Relaxed structures: amorphous Si47Hf32Y21 oxide

A learned potential made each cell by melting and quenching, and DFT then relaxed it at 0 K.

A cell of the glass, with its volume free (Hf11O66Si16Y8), relaxed in r2SCAN+rVV10:
101
Lattice="11.0341 0 0 0 11.0341 0 0 0 11.0341" pbc="T T T"
Y 4.084 7.433 0.052
O 2.483 5.409 0.216
O 1.672 0.025 0.262
O 5.614 1.36 0.286
Si 0.635 9.685 0.341
O 10.821 4.476 0.423
O 8.348 4.576 0.545
O 5.361 5.931 0.529
Hf 9.603 2.857 0.658
O 1.808 2.716 0.861
O 4.179 3.514 0.865
Si 5.536 4.389 0.86
O 8.267 1.265 0.998
Si 2.707 4.063 1.097
O 6.863 10.277 1.105
Si 6.699 0.9 1.376
Si 1.427 1.248 1.438
Y 9.335 10.424 1.849
O 10.874 1.319 1.886
O 0.347 9.587 1.925
O 0.417 6.532 1.982
O 8.215 7.342 1.965
O 3.13 7.81 2.029
O 6.345 4.151 2.207
Y 9.459 5.639 2.172
O 5.717 8.19 2.236
O 2.368 0.783 2.623
O 9.357 3.254 2.679
O 2.656 4.543 2.673
O 6.42 1.332 2.887
Si 7.18 7.992 2.951
Si 4.29 8.364 2.999
O 7.93 9.4 3.357
O 4.098 9.882 3.443
Y 1.833 6.691 3.71
Y 7.379 3.503 3.86
O 9.099 0.409 3.969
Hf 10.504 1.99 4.064
O 1.139 3.067 4.071
Si 2.6 3.688 4.093
Hf 2.025 10.393 4.064
O 8.711 5.416 4.246
O 4.245 7.248 4.227
O 3.886 2.746 4.442
O 6.823 7.362 4.418
O 1.504 8.579 4.418
Y 5.096 0.625 4.516
Si 8.197 10.295 4.734
O 0.654 0.537 4.985
O 5.616 5.08 5.144
Si 5.531 6.686 5.101
O 2.77 4.922 5.172
O 9.567 3.084 5.349
O 6.811 10.691 5.37
O 3.233 0.009 5.535
O 6.247 2.463 5.556
O 9.155 9.352 5.652
Hf 9.4 5.066 6.005
O 0.309 5.447 6.012
Hf 4.458 3.737 6.242
O 5.308 7.244 6.628
O 2.557 7.18 6.791
Y 1.882 0.94 6.871
O 2.652 3.04 6.878
O 7.88 4.13 6.876
Si 7.07 2.765 6.958
Si 9.584 8.565 6.984
O 9.065 7.002 7.163
Hf 1.694 4.91 7.303
O 0.128 8.703 7.262
Si 4.005 6.837 7.499
O 3.872 5.217 7.622
O 7.605 1.479 7.753
O 5.717 3.176 7.842
O 10.896 1.19 7.889
Hf 1.671 8.181 8.332
O 8.857 9.227 8.303
O 2.385 10.111 8.376
O 0.519 3.731 8.466
O 4.58 0.94 8.697
O 1.2 6.279 8.911
O 3.807 7.604 8.904
Y 9.192 0.348 9.039
Si 0.524 2.216 9.017
O 2.045 1.648 9.19
O 7.679 5.569 9.17
Hf 8.366 7.411 9.298
Hf 6.17 1.805 9.409
O 7.025 10.929 9.667
Hf 3.25 0.084 9.777
O 8.334 2.843 9.794
Si 7.694 4.312 10.136
O 10.662 1.825 10.303
O 6.854 8.335 10.258
O 6.159 3.782 10.451
O 9.842 7.073 10.464
O 1.416 8.471 10.565
O 4.665 9.753 10.636
Si 6.319 9.813 10.632
O 10.225 10.127 10.74
Hf 0.577 6.19 10.963

A cell of the glass, with its volume free (Hf11O63Si16Y6), relaxed in r2SCAN+rVV10:
96
Lattice="10.9519 0 0 0 10.9519 0 0 0 10.9519" pbc="T T T"
O 1.135 3.365 0.064
O 0.434 10.677 0.112
Si 10.071 9.778 0.171
Si 2.597 4.053 0.31
O 10.307 5.84 0.434
Y 4.913 10.607 0.367
O 7.895 2.426 0.539
Hf 9.555 3.908 0.803
O 3.635 2.963 0.884
Si 6.336 4.783 1.253
O 2.465 5.324 1.325
Hf 3.68 7.308 1.303
O 1.807 7.858 1.343
O 5.527 6.13 1.516
O 5.015 8.776 1.517
O 7.903 4.821 1.682
O 9.901 9.378 1.74
O 5.576 1.27 1.778
Hf 0.681 6.324 1.872
Si 4.609 2.516 2.078
O 9.606 2.424 2.297
O 5.799 3.635 2.347
Hf 7.554 2.231 2.489
O 10.73 4.667 2.746
Y 6.179 7.559 3.128
Si 10.619 9.083 3.143
O 7.719 0.416 3.219
O 10.425 7.464 3.276
O 3.805 2.373 3.438
O 4.053 7.259 3.385
O 1.183 9.481 3.472
O 1.323 1.845 3.839
O 1.663 6.389 3.844
Hf 10.677 2.951 3.964
O 8.096 3.503 4.148
Si 2.804 1.505 4.348
O 9.781 9.947 4.264
Si 8.161 10.324 4.324
O 3.184 10.879 4.311
O 6.309 5.722 4.402
O 7.405 8.891 4.353
Si 3.01 6.937 4.574
Si 2.057 9.795 4.819
Si 7.649 4.924 4.855
Hf 10.86 6.128 4.942
O 8.855 5.995 5.035
O 2.76 8.398 5.295
O 9.858 1.89 5.43
O 0.535 4.28 5.358
O 3.573 5.706 5.459
O 5.867 1.941 5.597
O 8.174 10.876 5.845
O 3.073 2.053 5.881
O 1.153 10.541 5.923
O 7.193 4.411 6.335
Hf 10.239 0.155 6.477
Y 7.836 2.264 6.451
O 0.577 7.038 6.476
Si 4.621 2.059 6.583
Hf 5.384 5.449 6.597
Y 7.989 8.403 6.644
O 6.112 7.269 6.765
Y 2.249 4.273 6.857
O 4.445 3.575 7.185
O 9.946 9.299 7.178
O 4.75 0.802 7.625
O 6.692 9.673 7.798
O 3.737 6.133 7.87
O 9.23 1.093 7.974
O 9.267 7.061 8.157
Hf 0.258 8.078 8.246
O 0.831 3.66 8.304
O 6.231 5.416 8.537
Si 5.629 10.674 8.488
O 7.247 2.872 8.635
Y 5.633 7.668 8.935
O 1.408 9.624 8.858
O 1.437 6.637 9.115
O 1.255 1.285 9.183
Si 2.951 6.16 9.272
O 4.694 9.63 9.305
Si 6.946 4.273 9.404
Si 0.579 2.706 9.549
O 6.355 0.555 9.71
Hf 8.282 1.345 9.77
O 3.072 4.615 9.826
O 8.408 4.774 9.998
Hf 8.931 6.771 10.044
Si 1.619 10.817 9.953
O 9.998 2.598 10.126
O 10.235 8.413 10.223
O 3.86 7.084 10.261
O 7.234 7.566 10.374
O 6.006 4.178 10.748
O 8.784 10.604 10.661
O 2.953 0.056 10.805

A cell of the glass, with its volume free (Hf11O66Si16Y8), relaxed in r2SCAN+rVV10:
101
Lattice="10.938 0 0 0 10.938 0 0 0 10.938" pbc="T T T"
O 8.583 2.812 0.059
Y 7.291 6.652 0.117
O 0.028 3.598 0.162
Hf 6.407 2.719 0.337
O 6.997 0.778 0.452
O 1.054 9.276 0.619
O 6.609 4.694 0.678
O 3.362 4.805 0.7
O 6.655 9.101 0.808
O 4.119 8.912 1.024
Y 2.647 10.509 1.124
O 2.069 1.722 1.245
Si 9.685 3.246 1.164
Si 5.415 9.371 1.865
O 9.135 4.509 2.045
O 7.545 6.906 2.204
O 5.151 0.006 2.323
O 10.162 2.188 2.312
O 6.038 2.6 2.385
O 0.913 4.247 2.639
Hf 2.988 4.943 2.69
Hf 1.293 2.238 2.997
Y 6.763 4.803 3.025
O 4.766 5.408 3.095
Si 5.932 1.206 3.243
O 5.916 8.696 3.231
O 2.63 10.235 3.279
Si 7.243 7.778 3.546
O 7.39 0.75 3.697
O 2.98 3.18 3.706
O 2.233 6.427 3.747
O 0.178 8.948 3.702
O 0.482 0.547 3.849
Hf 10.244 4.708 3.79
O 10.013 6.59 3.946
O 8.512 8.689 4.05
Si 1.246 10.079 4.116
Y 9.258 1.358 4.397
O 4.918 1.358 4.522
O 8.451 3.91 4.543
Si 9.979 8.106 4.469
O 6.897 6.629 4.61
O 0.181 2.939 4.769
Si 3.037 6.754 5.093
O 4.097 7.944 5.078
Y 4.189 10.17 5.147
O 6.041 3.833 5.222
Hf 4.079 3.092 5.542
O 1.821 9.69 5.591
O 3.857 5.477 5.831
Si 7.495 3.991 5.939
O 6.127 9.303 5.859
O 2.641 1.47 5.962
O 9.853 0.314 6.143
O 10.595 4.895 6.121
O 10.289 8.071 6.085
O 1.925 7.077 6.24
Si 0.553 3.541 6.252
Y 5.67 6.976 6.41
O 2.086 3.972 6.533
O 8.166 2.822 6.842
O 7.551 5.377 6.83
Hf 1.019 8.69 7.206
O 4.732 2.633 7.29
Si 6.727 9.676 7.296
Si 2.561 0.712 7.389
Si 10.549 0.875 7.446
O 0.042 2.48 7.365
Y 9.492 6.29 7.412
O 8.283 9.137 7.407
O 3.858 10.632 7.386
O 1.035 0.042 7.641
O 6.582 0.258 7.756
Hf 2.455 5.648 7.764
O 3.944 7.069 7.935
O 0.735 6.831 8.25
O 5.973 8.515 8.236
Hf 5.101 1.318 8.668
O 9.617 0.977 8.762
O 2.833 1.49 8.796
Hf 8.646 2.695 8.806
Si 8.864 8.885 8.903
O 2.269 8.978 8.899
O 10.492 8.992 8.856
O 9.579 4.585 9.034
O 6.738 2.551 9.21
O 1.297 4.5 9.163
O 3.795 4.765 9.168
O 8.543 7.324 9.283
Hf 4.229 8.447 9.348
O 8.117 9.878 9.903
O 5.268 10.346 9.928
Si 10.895 4.839 10.008
Hf 0.921 7.924 10.207
O 2.742 6.963 10.32
Y 2.564 2.991 10.359
Si 3.879 5.78 10.431
O 5.177 6.781 10.414
O 4.61 2.189 10.55
Si 6.77 10.342 10.659
O 10.841 6.252 10.781

A cell of the glass, with its volume free (Hf11O63Si16Y6), relaxed in r2SCAN+rVV10:
96
Lattice="10.9499 0 0 0 10.9499 0 0 0 10.9499" pbc="T T T"
O 3.572 7.248 0.107
O 0.902 3.483 0.386
O 0.843 6.474 0.369
Si 7.346 9.575 0.414
O 5.741 9.847 0.6
Hf 1.827 8.313 0.718
O 6.869 5.074 1.092
O 2.42 1.685 1.409
O 3.465 4.262 1.359
O 10.582 8.682 1.409
Hf 1.368 5.044 1.621
O 8.948 6.538 1.601
O 10.191 0.601 1.818
Y 4.686 6.041 1.793
O 8.774 3.027 1.926
O 7.892 9.607 2.002
Si 3.292 2.868 2.251
O 2.015 9.284 2.402
O 2.583 6.664 2.467
Si 9.322 1.675 2.577
Hf 8.319 4.849 2.568
O 4.659 2.224 2.706
O 10.682 4.971 2.765
Hf 9.367 8.072 2.784
Y 1.131 0.226 2.891
O 7.973 0.985 3.326
O 2.155 3.485 3.292
O 5.788 7.378 3.462
Si 7.705 10.367 3.454
O 6.494 4.802 3.563
O 0.025 7.524 3.754
O 10.356 1.985 3.874
O 6.125 10.155 3.854
Hf 1.972 8.09 4.145
O 8.518 6.6 4.214
O 3.871 8.967 4.227
Si 5.408 8.716 4.325
O 2.644 1.054 4.36
O 8.633 9.437 4.395
Y 4.895 1.133 4.54
O 8.941 4.16 4.6
Hf 10.632 5.697 4.634
O 0.982 9.884 4.704
O 1.671 6.117 5.03
Hf 6.583 6.101 4.959
Si 9.862 2.926 5.115
Hf 2.078 2.869 5.315
O 4.199 2.97 5.43
O 0.226 3.813 5.536
O 6.181 8.381 5.77
O 4.944 5.486 5.982
O 9.134 1.936 6.153
O 10.286 6.949 6.248
O 2.393 8.33 6.234
Hf 2.104 10.648 6.202
O 6.536 1.095 6.328
O 4.105 10.861 6.307
O 1.359 1.53 6.502
Y 8.534 8.276 6.496
Si 4.306 4.122 6.556
O 2.703 4.379 6.753
O 7.537 6.177 6.862
Hf 2.391 6.484 6.941
Si 7.725 1.982 6.968
O 7.409 3.581 7.104
Y 5.619 10.034 7.432
Si 8.021 4.913 7.788
O 9.652 4.905 7.789
Si 10.377 6.371 7.766
O 4.904 3.448 7.882
O 7.803 9.84 7.902
O 1.698 10.38 8.14
O 0.939 6.293 8.243
O 3.809 6.587 8.327
O 8.001 1.428 8.478
O 9.456 7.474 8.494
O 10.094 10.687 8.797
Si 8.519 10.902 8.949
O 4.986 8.638 9.336
O 4.985 0.214 9.364
Hf 4.72 2.256 9.374
O 7.66 5.002 9.369
Si 0.678 10.487 9.364
Si 4.422 7.091 9.684
O 2.916 2.468 9.911
O 0.668 9.04 10.122
O 0.913 0.836 10.348
O 5.445 5.971 10.267
Si 4.595 9.909 10.393
O 5.916 3.29 10.459
Si 6.54 4.779 10.509
O 7.976 10.787 10.479
Y 9.842 7.47 10.675
O 7.763 8.194 10.756
Si 1.678 2.136 10.919
O 3.115 9.844 10.906

A cell of the glass, with its volume free (Hf11O66Si16Y8), relaxed in r2SCAN+rVV10:
101
Lattice="10.8823 0 0 0 10.8823 0 0 0 10.8823" pbc="T T T"
O 7.082 4.174 0.003
O 1.672 8.359 0.345
Y 5.848 6.284 0.389
O 6.798 8.459 0.421
O 9.717 4.366 0.52
Si 10.593 3.025 0.618
O 1.552 5.603 0.582
O 1.14 0.154 1.05
Si 8.224 4.739 0.955
Hf 2.702 9.97 0.976
Y 5.959 10.52 0.988
O 9.587 1.835 1.096
O 7.994 6.32 1.197
Si 1.799 7.031 1.236
O 8.404 10.495 1.214
Hf 3.024 4.41 1.375
O 3.999 0.704 1.453
O 3.54 6.732 1.519
O 5.101 4.604 1.698
O 0.866 3.199 1.798
O 6.965 1.78 1.927
Si 8.445 1.063 1.952
O 7.927 4.118 2.549
O 3.862 9.134 2.457
O 3.682 2.984 2.738
O 5.794 7.25 2.714
O 1.336 7.385 2.743
Y 7.917 8.253 2.718
Si 4.205 7.609 2.791
Si 3.608 1.386 2.863
Hf 5.894 3.295 3.003
O 10.264 4.972 3.132
O 6.718 10.325 3.137
Si 0.681 3.998 3.227
O 2.015 4.909 3.246
O 9.054 0.891 3.453
O 2.413 0.786 3.699
O 5.007 1.361 3.723
Si 8.763 4.953 3.755
O 9.759 9.158 3.946
O 8.014 6.355 3.969
Si 6.242 0.445 4.306
O 3.891 6.993 4.272
O 0.572 3.061 4.524
Si 9.542 10.683 4.523
O 6.137 4.451 4.597
Hf 1.701 6.655 4.611
O 6.992 8.353 4.806
O 6.986 1.801 4.908
Hf 6.015 6.603 4.861
O 8.818 4.159 5.134
O 10.842 0.42 5.264
Hf 1.659 1.533 5.417
O 10.656 6.436 5.372
O 1.404 8.387 5.44
O 5.624 10.492 5.521
O 3.338 2.718 5.913
Hf 10.352 8.345 5.857
O 8.684 10.298 5.884
O 1.888 5.053 5.969
Hf 7.279 3.295 6.312
O 4.387 5.226 6.506
Si 3.112 4.203 6.616
Y 10.608 4.314 6.553
O 2.425 0.109 6.723
O 5.727 7.502 6.692
Hf 6.827 9.256 6.655
O 8.58 7.783 7.021
Y 4.719 1.01 7.097
O 0.814 2.338 7.193
O 8.929 2.78 7.202
O 7.224 5.392 7.184
Y 9.949 0.909 7.419
O 0.141 9.519 7.438
O 7.059 0.511 7.513
O 5.834 2.966 7.676
Si 8.408 6.382 7.863
O 5.055 9.785 7.893
Si 1.624 10.092 7.855
Hf 5.364 5.986 8.039
O 9.755 5.602 8.053
O 2.744 3.963 8.166
O 2.617 8.982 8.48
Si 7.447 0.212 9.04
O 1.107 0.296 9.002
O 3.813 1.424 8.962
Si 4.173 9.009 8.995
O 7.409 9.415 8.971
Hf 2.052 2.336 9.109
O 9.003 0.532 9.337
O 7.536 6.864 9.25
O 4.733 7.511 9.263
O 4.973 5.043 9.698
Y 5.302 2.915 9.882
O 6.466 0.872 10.127
O 0.349 2.632 10.117
Si 7.906 8.287 10.089
O 9.419 8.483 10.486
O 4.189 9.749 10.465
O 3.113 3.154 10.768
Y 10.379 10.423 10.757

A cell of the glass, with its volume free (Hf11O68Si17Y8), relaxed in r2SCAN+rVV10:
104
Lattice="11.0213 0 0 0 11.0213 0 0 0 11.0213" pbc="T T T"
O 3.44 1.642 0.024
O 6.71 8.618 0.098
Hf 8.484 9.444 0.149
Si 4.965 1.08 0.187
O 5.997 2.372 0.166
Si 0.799 10.546 0.41
O 0.904 1.085 0.884
O 10.791 6.087 0.899
O 5.098 6.291 1.114
O 2.176 6.921 1.069
O 8.074 0.004 1.248
Si 8.905 1.371 1.242
Y 5.133 4.108 1.167
O 8.091 2.835 1.421
O 0.845 3.628 1.425
O 9.123 8.209 1.645
O 5.066 0.522 1.735
Y 6.931 7.25 1.851
O 0.939 9.853 1.879
Si 0.03 4.895 1.986
Hf 3.671 6.622 2.422
O 9.926 1.418 2.514
O 9.566 4.592 2.606
Y 0.155 7.859 2.571
O 6.224 9.044 2.651
Si 8.216 3.762 2.765
O 6.878 4.731 2.81
Hf 0.918 0.84 2.931
O 3.603 4.743 2.902
O 2.909 0.957 3.183
Si 4.517 0.958 3.173
O 0.75 5.656 3.248
O 5.186 2.423 3.528
O 5.363 6.818 3.676
O 2.642 7.798 3.746
Si 6.398 9.887 3.958
O 7.991 2.916 4.114
O 7.721 10.709 4.179
O 5.037 10.838 4.298
O 10.947 10.803 4.291
O 1.013 2.285 4.401
Y 2.085 4.307 4.57
Hf 6.023 3.855 4.665
Y 9.086 1.039 4.906
O 10.905 8.026 4.889
Si 5.608 7.328 5.168
O 6.39 8.774 5.239
Si 2.7 7.595 5.357
O 4.183 3.918 5.641
O 8.886 5.679 5.66
O 0.179 4.329 5.835
O 6.394 6.058 5.84
O 1.945 6.228 5.759
Si 1.181 1.741 5.947
Hf 10.8 6.206 5.948
O 4.226 7.551 5.938
Hf 0.345 9.753 5.931
O 1.89 0.312 6.044
O 2.194 8.911 6.088
O 6.8 3.274 6.325
O 10.747 1.67 6.642
O 9.543 10.313 6.577
Y 3.988 10.483 6.643
O 7.483 0.784 6.731
O 2.094 2.903 6.679
Si 7.812 6.227 6.709
O 4.33 1.576 7.028
Si 3.744 3.046 6.979
O 8.117 7.766 7.049
Hf 7.682 9.705 7.254
Si 7.294 2.219 7.445
O 5.751 9.711 7.737
O 10.717 6.119 7.913
Y 10.836 3.623 7.959
O 7.672 5.399 8.106
O 0.609 9.858 8.066
O 8.792 2.54 8.158
O 3.752 4.053 8.256
O 3.306 9.371 8.457
Y 10.085 0.467 8.74
O 6.451 2.451 8.781
Si 1.81 9.403 9.045
O 6.028 7.182 9.109
O 8.325 10.02 9.103
O 0.666 1.984 9.291
O 1.355 4.533 9.477
Si 2.98 4.821 9.452
Si 7.222 6.207 9.49
O 3.292 6.381 9.537
Hf 5.262 9.033 9.662
O 1.348 7.968 9.811
O 9.614 4.353 9.876
Hf 10.39 6.102 9.92
O 8.613 6.992 10.025
Hf 7.803 3.115 10.09
O 5.372 10.942 10.204
O 1.921 10.421 10.307
O 6.942 4.972 10.574
Si 2.698 7.42 10.646
O 9.177 1.636 10.659
O 10.426 10.182 10.718
Hf 1.736 2.664 10.832
O 3.352 4.146 10.876
O 3.801 8.522 10.937
